Relaxed structures from a DFT study of these cases:
- a 2-atom Co cluster on bare GaN(10-10)
- a single Co adatom on bare GaN(10-10)
- a 3-atom Co cluster on bare GaN(10-10)
- a 4-atom Co cluster on bare GaN(10-10)
- a 5-atom Co cluster on bare GaN(10-10)
- a 6-atom Co cluster on bare GaN(10-10)

They can include metastable forms and reference structures, such as a clean host or a free molecule. Learned potentials proposed many of the starting structures, and made any amorphous part.

A slab (Co3Ga48N48, net moment 7 μB), relaxed in PBEsol with the first 48 atoms held:
99
Lattice="10.8451 0 0 -4.9375 9.0948 0 0 0 27.6" pbc="T T F"
N 8.517 0.959 2
N 0.464 2.475 2
N 3.256 3.991 2
N 6.048 5.507 2
N -2.005 7.022 2
N 0.787 8.538 2
Ga 1.319 0.9 2.248
Ga 4.111 2.416 2.248
Ga 6.903 3.932 2.248
Ga -1.15 5.448 2.248
Ga 1.642 6.964 2.248
Ga 4.434 8.479 2.248
Ga 6.825 0.746 2.797
Ga -1.228 2.262 2.797
Ga 1.564 3.778 2.797
Ga 4.356 5.293 2.797
Ga -3.697 6.809 2.797
Ga -0.904 8.325 2.797
N 3.105 0.939 2.882
N 5.898 2.455 2.882
N -2.156 3.97 2.882
N 0.637 5.486 2.882
N 3.429 7.002 2.882
N -4.624 8.518 2.882
N 7.118 0.207 4.729
N -0.935 1.723 4.729
N 1.857 3.238 4.729
N 4.649 4.754 4.729
N -3.404 6.27 4.729
N -0.612 7.786 4.729
Ga -0.011 0.02 4.779
Ga 2.781 1.536 4.779
Ga 5.573 3.052 4.779
Ga -2.48 4.567 4.779
Ga 0.312 6.083 4.779
Ga 3.105 7.599 4.779
N 1.699 0.199 5.649
Ga 8.215 1.514 5.622
N 4.491 1.715 5.649
Ga 0.162 3.03 5.622
N 7.284 3.231 5.649
Ga 2.955 4.546 5.622
N -0.77 4.747 5.649
Ga 5.747 6.062 5.622
N 2.023 6.263 5.649
Ga -2.306 7.578 5.622
N 4.815 7.778 5.649
Ga 0.486 9.093 5.622
Ga 1.4 0.753 7.514
N 8.518 0.957 7.483
Ga 4.185 2.277 7.51
N 0.47 2.474 7.486
Ga 6.975 3.798 7.5
N 3.265 3.998 7.486
Ga -1.074 5.311 7.509
N 6.048 5.507 7.476
Ga 1.722 6.815 7.515
N -2.015 7.019 7.486
Ga 4.514 8.332 7.512
N 0.785 8.533 7.486
Ga 6.812 0.765 8.354
N 3.096 0.967 8.416
Ga -1.237 2.283 8.353
N 5.896 2.479 8.411
Ga 1.557 3.811 8.36
N 8.67 3.984 8.41
Ga 4.356 5.341 8.389
N 0.618 5.51 8.416
Ga 7.108 6.835 8.388
N 3.411 7.035 8.409
Ga -0.928 8.349 8.36
N -4.642 8.551 8.409
N 4.673 4.751 10.242
N 7.43 6.248 10.24
N 7.131 0.177 10.263
N -0.916 1.695 10.262
Ga 5.534 3.031 10.287
N 1.874 3.21 10.265
Ga -2.44 4.59 10.283
Ga 3.154 7.546 10.347
N -0.598 7.757 10.265
Ga 5.914 9.043 10.346
Ga 2.794 1.497 10.351
Ga 0.338 6.052 10.351
Ga 5.338 0.142 10.883
Ga 8.165 1.609 10.898
Ga 0.088 3.18 10.883
Ga 2.898 4.694 10.884
Ga -2.4 7.704 10.885
N 1.698 0.197 11.156
N 4.495 1.726 11.161
N 7.286 3.227 11.166
N -0.781 4.749 11.16
N 2.025 6.263 11.156
N 4.817 7.774 11.157
Ga 5.715 6.119 11.265
Co 6.855 4.108 12.771
Co 5.95 5.789 13.65
Co 7.014 4.113 14.869

A slab (Co3Ga48N48, net moment 7 μB), relaxed in rev-vdW-DF2 with the first 48 atoms held:
99
Lattice="10.8451 0 0 -4.9375 9.0948 0 0 0 27.6" pbc="T T F"
N 8.517 0.959 2
N 0.464 2.475 2
N 3.256 3.991 2
N 6.048 5.507 2
N -2.005 7.022 2
N 0.787 8.538 2
Ga 1.319 0.9 2.248
Ga 4.111 2.416 2.248
Ga 6.903 3.932 2.248
Ga -1.15 5.448 2.248
Ga 1.642 6.964 2.248
Ga 4.434 8.479 2.248
Ga 6.825 0.746 2.797
Ga -1.228 2.262 2.797
Ga 1.564 3.778 2.797
Ga 4.356 5.293 2.797
Ga -3.697 6.809 2.797
Ga -0.904 8.325 2.797
N 3.105 0.939 2.882
N 5.898 2.455 2.882
N -2.156 3.97 2.882
N 0.637 5.486 2.882
N 3.429 7.002 2.882
N -4.624 8.518 2.882
N 7.118 0.207 4.729
N -0.935 1.723 4.729
N 1.857 3.238 4.729
N 4.649 4.754 4.729
N -3.404 6.27 4.729
N -0.612 7.786 4.729
Ga -0.011 0.02 4.779
Ga 2.781 1.536 4.779
Ga 5.573 3.052 4.779
Ga -2.48 4.567 4.779
Ga 0.312 6.083 4.779
Ga 3.105 7.599 4.779
N 1.699 0.199 5.649
Ga 8.215 1.514 5.622
N 4.491 1.715 5.649
Ga 0.162 3.03 5.622
N 7.284 3.231 5.649
Ga 2.955 4.546 5.622
N -0.77 4.747 5.649
Ga 5.747 6.062 5.622
N 2.023 6.263 5.649
Ga -2.306 7.578 5.622
N 4.815 7.778 5.649
Ga 0.486 9.093 5.622
Ga 1.402 0.75 7.533
N 8.518 0.957 7.498
Ga 4.185 2.274 7.528
N 0.469 2.475 7.5
Ga 6.977 3.795 7.518
N 3.265 3.999 7.502
Ga -1.072 5.308 7.528
N 6.048 5.507 7.491
Ga 1.723 6.811 7.533
N -2.016 7.02 7.501
Ga 4.516 8.328 7.53
N 0.784 8.534 7.5
Ga 6.814 0.761 8.387
Ga -1.235 2.279 8.386
N 5.896 2.478 8.447
Ga 1.559 3.806 8.394
N 8.671 3.984 8.446
Ga 4.359 5.335 8.425
Ga 7.111 6.83 8.424
N 3.411 7.034 8.446
Ga -0.926 8.345 8.394
N -4.641 8.551 8.446
N 3.096 0.967 8.455
N 0.618 5.509 8.454
N 7.129 0.175 10.306
N -0.914 1.695 10.305
Ga 5.54 3.027 10.336
N 1.874 3.21 10.311
Ga -2.441 4.583 10.333
N 4.677 4.753 10.294
N 7.426 6.246 10.291
N -0.598 7.757 10.311
Ga 2.797 1.494 10.407
Ga 0.339 6.048 10.406
Ga 3.155 7.543 10.398
Ga 5.916 9.041 10.397
Ga 5.343 0.134 10.973
Ga 8.175 1.591 10.985
Ga 0.093 3.171 10.973
Ga 2.904 4.684 10.972
Ga -2.395 7.694 10.971
N 1.698 0.197 11.232
N 4.497 1.73 11.238
N 7.289 3.22 11.236
N -0.785 4.75 11.236
N 2.024 6.263 11.232
N 4.813 7.782 11.23
Ga 5.716 6.117 11.349
Co 6.867 4.082 12.873
Co 5.96 5.778 13.755
Co 7.045 4.072 14.997

A slab (Co4Ga48N48, net moment 8 μB), relaxed in r2SCAN+rVV10 with the first 48 atoms held:
100
Lattice="10.8451 0 0 -4.9375 9.0948 0 0 0 27.6" pbc="T T F"
N 8.517 0.959 2
N 0.464 2.475 2
N 3.256 3.991 2
N 6.048 5.507 2
N -2.005 7.022 2
N 0.787 8.538 2
Ga 1.319 0.9 2.248
Ga 4.111 2.416 2.248
Ga 6.903 3.932 2.248
Ga -1.15 5.448 2.248
Ga 1.642 6.964 2.248
Ga 4.434 8.479 2.248
Ga 6.825 0.746 2.797
Ga -1.228 2.262 2.797
Ga 1.564 3.778 2.797
Ga 4.356 5.293 2.797
Ga -3.697 6.809 2.797
Ga -0.904 8.325 2.797
N 3.105 0.939 2.882
N 5.898 2.455 2.882
N -2.156 3.97 2.882
N 0.637 5.486 2.882
N 3.429 7.002 2.882
N -4.624 8.518 2.882
N 7.118 0.207 4.729
N -0.935 1.723 4.729
N 1.857 3.238 4.729
N 4.649 4.754 4.729
N -3.404 6.27 4.729
N -0.612 7.786 4.729
Ga -0.011 0.02 4.779
Ga 2.781 1.536 4.779
Ga 5.573 3.052 4.779
Ga -2.48 4.567 4.779
Ga 0.312 6.083 4.779
Ga 3.105 7.599 4.779
N 1.699 0.199 5.649
Ga 8.215 1.514 5.622
N 4.491 1.715 5.649
Ga 0.162 3.03 5.622
N 7.284 3.231 5.649
Ga 2.955 4.546 5.622
N -0.77 4.747 5.649
Ga 5.747 6.062 5.622
N 2.023 6.263 5.649
Ga -2.306 7.578 5.622
N 4.815 7.778 5.649
Ga 0.486 9.093 5.622
Ga 1.399 0.776 7.497
N 8.513 0.958 7.463
Ga 4.196 2.277 7.524
N 0.466 2.477 7.464
Ga 6.96 3.78 7.486
N 3.242 3.985 7.492
Ga -1.054 5.318 7.486
N 6.039 5.502 7.479
Ga 1.713 6.816 7.524
N -1.997 7.028 7.48
Ga 4.495 8.345 7.497
N 0.799 8.546 7.491
N -2.169 3.995 8.317
Ga -3.715 6.842 8.319
Ga 6.841 0.789 8.403
N 3.09 0.957 8.419
Ga -1.24 2.283 8.373
N 5.894 2.493 8.44
Ga 1.519 3.788 8.404
Ga 4.333 5.308 8.361
N 0.606 5.51 8.441
N 3.423 7.024 8.419
Ga -0.904 8.353 8.361
N -4.635 8.537 8.387
Ga -2.448 4.511 10.135
Ga 10.815 0.053 10.228
N -0.94 1.73 10.155
N -3.39 6.246 10.211
N 7.139 0.203 10.26
Ga 2.83 1.555 10.317
N 1.846 3.217 10.264
N 4.674 4.716 10.273
Ga 3.065 7.569 10.317
N -0.595 7.744 10.272
Ga 5.646 3.006 10.387
Ga 0.311 5.997 10.388
Ga 5.373 0.132 10.895
Ga 2.87 4.661 10.897
Ga 5.695 6.165 10.889
Ga -2.365 7.678 10.89
N 1.706 0.188 11.137
N 4.823 7.767 11.149
N 4.509 1.709 11.159
N 7.362 3.255 11.172
N -0.832 4.695 11.173
N 2.019 6.246 11.158
Ga 8.28 1.504 11.313
Ga 0.135 2.964 11.319
Co -2.069 3.811 12.475
Co 0.893 1.03 12.676
Co 4.515 8.907 12.689
Co 9.755 1.975 13.386

A slab (Co4Ga48N48, net moment 8 μB), relaxed in r2SCAN+rVV10 with the first 48 atoms held:
100
Lattice="10.8451 0 0 -4.9375 9.0948 0 0 0 27.6" pbc="T T F"
N 8.517 0.959 2
N 0.464 2.475 2
N 3.256 3.991 2
N 6.048 5.507 2
N -2.005 7.022 2
N 0.787 8.538 2
Ga 1.319 0.9 2.248
Ga 4.111 2.416 2.248
Ga 6.903 3.932 2.248
Ga -1.15 5.448 2.248
Ga 1.642 6.964 2.248
Ga 4.434 8.479 2.248
Ga 6.825 0.746 2.797
Ga -1.228 2.262 2.797
Ga 1.564 3.778 2.797
Ga 4.356 5.293 2.797
Ga -3.697 6.809 2.797
Ga -0.904 8.325 2.797
N 3.105 0.939 2.882
N 5.898 2.455 2.882
N -2.156 3.97 2.882
N 0.637 5.486 2.882
N 3.429 7.002 2.882
N -4.624 8.518 2.882
N 7.118 0.207 4.729
N -0.935 1.723 4.729
N 1.857 3.238 4.729
N 4.649 4.754 4.729
N -3.404 6.27 4.729
N -0.612 7.786 4.729
Ga -0.011 0.02 4.779
Ga 2.781 1.536 4.779
Ga 5.573 3.052 4.779
Ga -2.48 4.567 4.779
Ga 0.312 6.083 4.779
Ga 3.105 7.599 4.779
N 1.699 0.199 5.649
Ga 8.215 1.514 5.622
N 4.491 1.715 5.649
Ga 0.162 3.03 5.622
N 7.284 3.231 5.649
Ga 2.955 4.546 5.622
N -0.77 4.747 5.649
Ga 5.747 6.062 5.622
N 2.023 6.263 5.649
Ga -2.306 7.578 5.622
N 4.815 7.778 5.649
Ga 0.486 9.093 5.622
Ga 1.404 0.761 7.524
N 8.519 0.961 7.463
Ga 4.168 2.264 7.486
N 0.45 2.469 7.491
Ga 6.999 3.801 7.486
N 3.248 3.986 7.479
Ga -1.079 5.301 7.524
N 6.056 5.511 7.479
Ga 1.703 6.829 7.498
N -1.992 7.031 7.491
Ga 4.513 8.355 7.498
N 0.784 8.538 7.463
N 5.885 2.478 8.317
Ga 4.338 5.327 8.319
Ga 6.814 0.766 8.374
N 3.102 0.977 8.44
Ga 9.571 2.272 8.401
Ga 1.541 3.792 8.358
N 8.659 3.994 8.44
N 0.631 5.508 8.418
Ga -3.696 6.836 8.358
N 3.419 7.02 8.387
Ga -0.889 8.369 8.401
N 6.206 8.534 8.418
Ga 5.605 2.994 10.134
N 7.115 0.211 10.155
N 4.664 4.726 10.21
Ga 3.087 7.631 10.231
Ga 0.037 0.039 10.314
N 9.9 1.703 10.26
N 1.882 3.202 10.269
Ga 0.271 6.053 10.314
N 7.458 6.229 10.269
N -0.59 7.783 10.259
Ga 2.854 1.491 10.385
Ga 8.365 4.483 10.385
Ga 0.078 3.147 10.892
Ga 2.903 4.65 10.887
Ga 5.688 6.16 10.888
Ga -2.358 7.712 10.892
N 2.028 6.248 11.144
N 4.824 7.766 11.14
N 1.715 0.194 11.157
N 4.566 1.743 11.176
N 7.22 3.184 11.175
N -0.773 4.731 11.158
Ga 8.189 1.452 11.312
Ga 0.552 9.082 11.31
Co 5.988 2.291 12.473
Co 1.733 7.388 12.682
Co 4.027 8.626 12.68
Co 6.976 0.465 13.373

A slab (Co4Ga48N48, net moment 8 μB), relaxed in r2SCAN+rVV10 with the first 48 atoms held:
100
Lattice="10.8451 0 0 -4.9375 9.0948 0 0 0 27.6" pbc="T T F"
N 8.517 0.959 2
N 0.464 2.475 2
N 3.256 3.991 2
N 6.048 5.507 2
N -2.005 7.022 2
N 0.787 8.538 2
Ga 1.319 0.9 2.248
Ga 4.111 2.416 2.248
Ga 6.903 3.932 2.248
Ga -1.15 5.448 2.248
Ga 1.642 6.964 2.248
Ga 4.434 8.479 2.248
Ga 6.825 0.746 2.797
Ga -1.228 2.262 2.797
Ga 1.564 3.778 2.797
Ga 4.356 5.293 2.797
Ga -3.697 6.809 2.797
Ga -0.904 8.325 2.797
N 3.105 0.939 2.882
N 5.898 2.455 2.882
N -2.156 3.97 2.882
N 0.637 5.486 2.882
N 3.429 7.002 2.882
N -4.624 8.518 2.882
N 7.118 0.207 4.729
N -0.935 1.723 4.729
N 1.857 3.238 4.729
N 4.649 4.754 4.729
N -3.404 6.27 4.729
N -0.612 7.786 4.729
Ga -0.011 0.02 4.779
Ga 2.781 1.536 4.779
Ga 5.573 3.052 4.779
Ga -2.48 4.567 4.779
Ga 0.312 6.083 4.779
Ga 3.105 7.599 4.779
N 1.699 0.199 5.649
Ga 8.215 1.514 5.622
N 4.491 1.715 5.649
Ga 0.162 3.03 5.622
N 7.284 3.231 5.649
Ga 2.955 4.546 5.622
N -0.77 4.747 5.649
Ga 5.747 6.062 5.622
N 2.023 6.263 5.649
Ga -2.306 7.578 5.622
N 4.815 7.778 5.649
Ga 0.486 9.093 5.622
Ga 1.402 0.761 7.496
N 8.512 0.952 7.481
Ga 4.189 2.276 7.509
N 0.472 2.475 7.481
Ga 6.975 3.793 7.504
N 3.267 4 7.495
Ga -1.073 5.312 7.504
N 6.045 5.505 7.467
Ga 1.717 6.822 7.509
N -2.002 7.024 7.467
Ga 4.505 8.334 7.497
N 0.774 8.534 7.495
Ga -1.246 2.295 8.334
Ga 6.797 0.779 8.352
N 3.088 0.959 8.408
N 5.88 2.485 8.409
Ga 1.552 3.82 8.352
N -2.165 3.988 8.38
Ga 4.371 5.329 8.394
N 0.621 5.518 8.409
Ga -3.706 6.827 8.357
N 3.421 7.027 8.408
Ga -0.942 8.332 8.395
N -4.637 8.541 8.38
N -0.915 1.687 10.227
N -3.388 6.239 10.152
Ga -4.926 9.074 10.236
N 7.124 0.177 10.254
Ga 2.834 1.523 10.299
Ga 5.593 3.027 10.345
N 1.88 3.217 10.254
Ga -2.465 4.542 10.291
N 4.689 4.754 10.289
Ga 0.323 6.054 10.345
Ga 3.086 7.548 10.299
N -0.632 7.753 10.289
Ga 5.333 0.125 10.893
Ga 8.144 1.652 10.878
Ga 0.087 3.166 10.877
Ga 2.899 4.691 10.893
N 1.712 0.209 11.087
N 4.497 1.716 11.148
N 7.297 3.233 11.122
N -0.778 4.736 11.123
N 2.019 6.258 11.148
N 4.798 7.774 11.085
Ga 5.819 6.072 11.174
Ga -2.352 7.521 11.175
Co 5.275 7.767 12.881
Co -3.475 8.903 12.884
Co -3.601 6.646 13.237
Co 6.222 8.511 14.759

A slab (Co4Ga48N48, net moment 8 μB), relaxed in r2SCAN+rVV10 with the first 48 atoms held:
100
Lattice="10.8451 0 0 -4.9375 9.0948 0 0 0 27.6" pbc="T T F"
N 8.517 0.959 2
N 0.464 2.475 2
N 3.256 3.991 2
N 6.048 5.507 2
N -2.005 7.022 2
N 0.787 8.538 2
Ga 1.319 0.9 2.248
Ga 4.111 2.416 2.248
Ga 6.903 3.932 2.248
Ga -1.15 5.448 2.248
Ga 1.642 6.964 2.248
Ga 4.434 8.479 2.248
Ga 6.825 0.746 2.797
Ga -1.228 2.262 2.797
Ga 1.564 3.778 2.797
Ga 4.356 5.293 2.797
Ga -3.697 6.809 2.797
Ga -0.904 8.325 2.797
N 3.105 0.939 2.882
N 5.898 2.455 2.882
N -2.156 3.97 2.882
N 0.637 5.486 2.882
N 3.429 7.002 2.882
N -4.624 8.518 2.882
N 7.118 0.207 4.729
N -0.935 1.723 4.729
N 1.857 3.238 4.729
N 4.649 4.754 4.729
N -3.404 6.27 4.729
N -0.612 7.786 4.729
Ga -0.011 0.02 4.779
Ga 2.781 1.536 4.779
Ga 5.573 3.052 4.779
Ga -2.48 4.567 4.779
Ga 0.312 6.083 4.779
Ga 3.105 7.599 4.779
N 1.699 0.199 5.649
Ga 8.215 1.514 5.622
N 4.491 1.715 5.649
Ga 0.162 3.03 5.622
N 7.284 3.231 5.649
Ga 2.955 4.546 5.622
N -0.77 4.747 5.649
Ga 5.747 6.062 5.622
N 2.023 6.263 5.649
Ga -2.306 7.578 5.622
N 4.815 7.778 5.649
Ga 0.486 9.093 5.622
Ga 1.394 0.772 7.492
N 8.514 0.958 7.462
Ga 4.19 2.275 7.51
N 0.466 2.476 7.463
Ga 6.978 3.783 7.508
N 3.239 3.983 7.495
Ga -1.064 5.304 7.508
N 6.042 5.5 7.483
Ga 1.718 6.82 7.512
N -1.995 7.024 7.483
Ga 4.501 8.347 7.491
N 0.802 8.547 7.496
Ga -1.257 2.315 8.347
Ga -3.698 6.811 8.341
Ga 6.837 0.797 8.394
N 3.085 0.953 8.409
N 5.878 2.483 8.412
Ga 1.514 3.794 8.398
N -2.181 4.019 8.385
Ga 4.336 5.307 8.354
N 0.624 5.519 8.414
N 3.43 7.028 8.412
Ga -0.905 8.35 8.356
N 6.221 8.514 8.379
N 9.912 1.706 10.111
Ga -0.024 0.043 10.189
N 7.151 0.201 10.275
Ga 2.839 1.559 10.292
N 1.843 3.206 10.276
Ga -2.425 4.476 10.335
N 4.666 4.722 10.267
N -3.389 6.244 10.266
Ga 3.057 7.567 10.291
N -0.595 7.751 10.27
Ga 5.64 3 10.354
Ga 0.32 5.995 10.36
Ga 5.37 0.14 10.889
Ga 2.863 4.666 10.889
Ga 5.689 6.158 10.902
Ga -2.359 7.685 10.901
N 1.706 0.215 11.128
N 4.499 1.711 11.145
N 7.315 3.201 11.141
N -0.754 4.692 11.144
N 2.027 6.257 11.146
N 4.807 7.78 11.147
Ga 8.264 1.586 11.192
Ga 0.08 3.01 11.206
Co 0.82 0.868 12.675
Co 4.638 8.83 12.719
Co 9.728 1.965 13.27
Co 10.777 0.054 14.575

A slab (Co4Ga48N48, net moment 6.5 μB), relaxed in PBEsol with the first 48 atoms held:
100
Lattice="10.8451 0 0 -4.9375 9.0948 0 0 0 27.6" pbc="T T F"
N 8.517 0.959 2
N 0.464 2.475 2
N 3.256 3.991 2
N 6.048 5.507 2
N -2.005 7.022 2
N 0.787 8.538 2
Ga 1.319 0.9 2.248
Ga 4.111 2.416 2.248
Ga 6.903 3.932 2.248
Ga -1.15 5.448 2.248
Ga 1.642 6.964 2.248
Ga 4.434 8.479 2.248
Ga 6.825 0.746 2.797
Ga -1.228 2.262 2.797
Ga 1.564 3.778 2.797
Ga 4.356 5.293 2.797
Ga -3.697 6.809 2.797
Ga -0.904 8.325 2.797
N 3.105 0.939 2.882
N 5.898 2.455 2.882
N -2.156 3.97 2.882
N 0.637 5.486 2.882
N 3.429 7.002 2.882
N -4.624 8.518 2.882
N 7.118 0.207 4.729
N -0.935 1.723 4.729
N 1.857 3.238 4.729
N 4.649 4.754 4.729
N -3.404 6.27 4.729
N -0.612 7.786 4.729
Ga -0.011 0.02 4.779
Ga 2.781 1.536 4.779
Ga 5.573 3.052 4.779
Ga -2.48 4.567 4.779
Ga 0.312 6.083 4.779
Ga 3.105 7.599 4.779
N 1.699 0.199 5.649
Ga 8.215 1.514 5.622
N 4.491 1.715 5.649
Ga 0.162 3.03 5.622
N 7.284 3.231 5.649
Ga 2.955 4.546 5.622
N -0.77 4.747 5.649
Ga 5.747 6.062 5.622
N 2.023 6.263 5.649
Ga -2.306 7.578 5.622
N 4.815 7.778 5.649
Ga 0.486 9.093 5.622
Ga 1.405 0.758 7.531
N 8.529 0.964 7.461
Ga 4.162 2.267 7.485
N 0.452 2.47 7.506
Ga 7 3.808 7.485
N 3.245 3.987 7.487
Ga -1.078 5.298 7.531
N 6.057 5.514 7.487
Ga 1.703 6.824 7.498
N -1.994 7.029 7.506
Ga 4.518 8.352 7.498
N 0.776 8.531 7.461
Ga 6.808 0.777 8.326
N 5.88 2.488 8.324
Ga 4.34 5.323 8.333
Ga 9.576 2.273 8.412
Ga 1.547 3.793 8.38
N 0.632 5.51 8.443
Ga -3.7 6.832 8.38
N 3.422 7.015 8.389
Ga -0.892 8.366 8.412
N 6.203 8.535 8.443
N 3.106 0.978 8.463
N 8.656 3.992 8.463
N 7.121 0.2 10.088
Ga 5.592 3.018 10.138
N 4.656 4.741 10.231
Ga 3.095 7.617 10.222
Ga 0.044 0.033 10.338
N 9.894 1.695 10.291
N 1.888 3.2 10.299
Ga 0.271 6.044 10.338
N 7.456 6.223 10.299
N -0.58 7.784 10.291
Ga 2.853 1.488 10.405
Ga 8.367 4.481 10.405
Ga 0.08 3.146 10.916
Ga -2.359 7.71 10.916
Ga 2.908 4.64 10.97
Ga 5.693 6.152 10.969
Ga 5.53 0.005 11.233
N 1.719 0.196 11.195
Ga 8.152 1.428 11.233
N 4.588 1.734 11.196
N 7.215 3.161 11.196
N -0.777 4.728 11.195
N 2.022 6.258 11.201
N 4.819 7.776 11.201
Co 6.01 2.248 12.426
Co 1.859 7.526 12.591
Co 3.844 8.603 12.59
Co 6.966 0.486 13.349

A slab (Co4Ga48N48, net moment 6.5 μB), relaxed in rev-vdW-DF2 with the first 48 atoms held:
100
Lattice="10.8451 0 0 -4.9375 9.0948 0 0 0 27.6" pbc="T T F"
N 8.517 0.959 2
N 0.464 2.475 2
N 3.256 3.991 2
N 6.048 5.507 2
N -2.005 7.022 2
N 0.787 8.538 2
Ga 1.319 0.9 2.248
Ga 4.111 2.416 2.248
Ga 6.903 3.932 2.248
Ga -1.15 5.448 2.248
Ga 1.642 6.964 2.248
Ga 4.434 8.479 2.248
Ga 6.825 0.746 2.797
Ga -1.228 2.262 2.797
Ga 1.564 3.778 2.797
Ga 4.356 5.293 2.797
Ga -3.697 6.809 2.797
Ga -0.904 8.325 2.797
N 3.105 0.939 2.882
N 5.898 2.455 2.882
N -2.156 3.97 2.882
N 0.637 5.486 2.882
N 3.429 7.002 2.882
N -4.624 8.518 2.882
N 7.118 0.207 4.729
N -0.935 1.723 4.729
N 1.857 3.238 4.729
N 4.649 4.754 4.729
N -3.404 6.27 4.729
N -0.612 7.786 4.729
Ga -0.011 0.02 4.779
Ga 2.781 1.536 4.779
Ga 5.573 3.052 4.779
Ga -2.48 4.567 4.779
Ga 0.312 6.083 4.779
Ga 3.105 7.599 4.779
N 1.699 0.199 5.649
Ga 8.215 1.514 5.622
N 4.491 1.715 5.649
Ga 0.162 3.03 5.622
N 7.284 3.231 5.649
Ga 2.955 4.546 5.622
N -0.77 4.747 5.649
Ga 5.747 6.062 5.622
N 2.023 6.263 5.649
Ga -2.306 7.578 5.622
N 4.815 7.778 5.649
Ga 0.486 9.093 5.622
Ga 1.407 0.756 7.548
N 8.526 0.964 7.479
Ga 4.167 2.263 7.506
N 0.455 2.471 7.519
Ga 7.001 3.801 7.505
N 3.248 3.987 7.502
Ga -1.077 5.295 7.548
N 6.056 5.512 7.502
Ga 1.705 6.82 7.516
N -1.997 7.028 7.519
Ga 4.52 8.348 7.516
N 0.777 8.533 7.479
Ga 6.812 0.77 8.371
Ga 9.581 2.274 8.439
N 5.88 2.486 8.369
Ga 1.553 3.788 8.413
Ga 4.345 5.314 8.373
Ga -3.699 6.824 8.413
N 3.423 7.013 8.426
Ga -0.895 8.361 8.439
N 3.104 0.98 8.501
N 8.656 3.994 8.501
N 0.633 5.508 8.477
N 6.205 8.533 8.477
N 7.122 0.198 10.155
Ga 5.599 3.004 10.205
N 9.906 1.699 10.323
N 4.657 4.738 10.29
Ga 3.098 7.61 10.27
N -0.591 7.776 10.323
Ga 0.05 0.029 10.383
N 1.893 3.209 10.351
Ga 0.272 6.037 10.383
N 7.447 6.224 10.351
Ga 2.858 1.489 10.463
Ga 8.363 4.478 10.462
Ga 0.088 3.14 11.007
Ga -2.358 7.7 11.007
Ga 2.913 4.642 11.069
Ga 5.689 6.148 11.068
N 1.718 0.2 11.271
Ga 8.18 1.43 11.288
N 4.595 1.724 11.271
N 7.22 3.149 11.271
N -0.78 4.731 11.271
N 2.015 6.278 11.278
N 4.806 7.793 11.278
Ga 0.576 9.077 11.288
Co 6.033 2.206 12.559
Co 1.804 7.53 12.695
Co 3.87 8.651 12.694
Co 6.986 0.449 13.551

A slab (Co4Ga48N48, net moment 8 μB), relaxed in PBEsol with the first 48 atoms held:
100
Lattice="10.8451 0 0 -4.9375 9.0948 0 0 0 27.6" pbc="T T F"
N 8.517 0.959 2
N 0.464 2.475 2
N 3.256 3.991 2
N 6.048 5.507 2
N -2.005 7.022 2
N 0.787 8.538 2
Ga 1.319 0.9 2.248
Ga 4.111 2.416 2.248
Ga 6.903 3.932 2.248
Ga -1.15 5.448 2.248
Ga 1.642 6.964 2.248
Ga 4.434 8.479 2.248
Ga 6.825 0.746 2.797
Ga -1.228 2.262 2.797
Ga 1.564 3.778 2.797
Ga 4.356 5.293 2.797
Ga -3.697 6.809 2.797
Ga -0.904 8.325 2.797
N 3.105 0.939 2.882
N 5.898 2.455 2.882
N -2.156 3.97 2.882
N 0.637 5.486 2.882
N 3.429 7.002 2.882
N -4.624 8.518 2.882
N 7.118 0.207 4.729
N -0.935 1.723 4.729
N 1.857 3.238 4.729
N 4.649 4.754 4.729
N -3.404 6.27 4.729
N -0.612 7.786 4.729
Ga -0.011 0.02 4.779
Ga 2.781 1.536 4.779
Ga 5.573 3.052 4.779
Ga -2.48 4.567 4.779
Ga 0.312 6.083 4.779
Ga 3.105 7.599 4.779
N 1.699 0.199 5.649
Ga 8.215 1.514 5.622
N 4.491 1.715 5.649
Ga 0.162 3.03 5.622
N 7.284 3.231 5.649
Ga 2.955 4.546 5.622
N -0.77 4.747 5.649
Ga 5.747 6.062 5.622
N 2.023 6.263 5.649
Ga -2.306 7.578 5.622
N 4.815 7.778 5.649
Ga 0.486 9.093 5.622
Ga 1.401 0.761 7.501
N 8.511 0.953 7.484
Ga 4.188 2.275 7.513
N 0.472 2.477 7.484
Ga 6.975 3.792 7.508
N 3.267 4 7.498
Ga -1.073 5.311 7.508
N 6.045 5.505 7.471
Ga 1.718 6.822 7.513
N -2.002 7.024 7.471
Ga 4.506 8.334 7.501
N 0.773 8.534 7.498
Ga -1.246 2.294 8.343
Ga 6.796 0.778 8.36
N 3.087 0.959 8.419
N 5.88 2.485 8.417
Ga 1.553 3.819 8.36
N -2.165 3.989 8.39
Ga 4.372 5.328 8.404
N 0.621 5.518 8.417
Ga -3.706 6.827 8.363
N 3.422 7.029 8.419
Ga -0.942 8.331 8.404
N -4.637 8.541 8.392
N -0.916 1.687 10.242
N -3.389 6.243 10.162
N 7.122 0.177 10.264
Ga 2.833 1.525 10.311
N 1.879 3.219 10.264
Ga -2.467 4.543 10.302
N 4.692 4.755 10.3
Ga 3.086 7.55 10.311
N -0.635 7.75 10.3
Ga -4.926 9.073 10.253
Ga 5.59 3.026 10.354
Ga 0.325 6.055 10.354
Ga 5.327 0.129 10.897
Ga 8.138 1.659 10.882
Ga 0.083 3.174 10.882
Ga 2.898 4.697 10.897
N 1.711 0.217 11.115
N 7.291 3.24 11.143
N -0.782 4.745 11.142
N 4.794 7.778 11.115
N 4.494 1.719 11.17
Ga 5.822 6.072 11.191
N 2.018 6.263 11.17
Ga -2.355 7.52 11.192
Co 5.286 7.757 12.898
Co -3.476 8.889 12.899
Co -3.641 6.711 13.242
Co -4.639 8.546 14.651
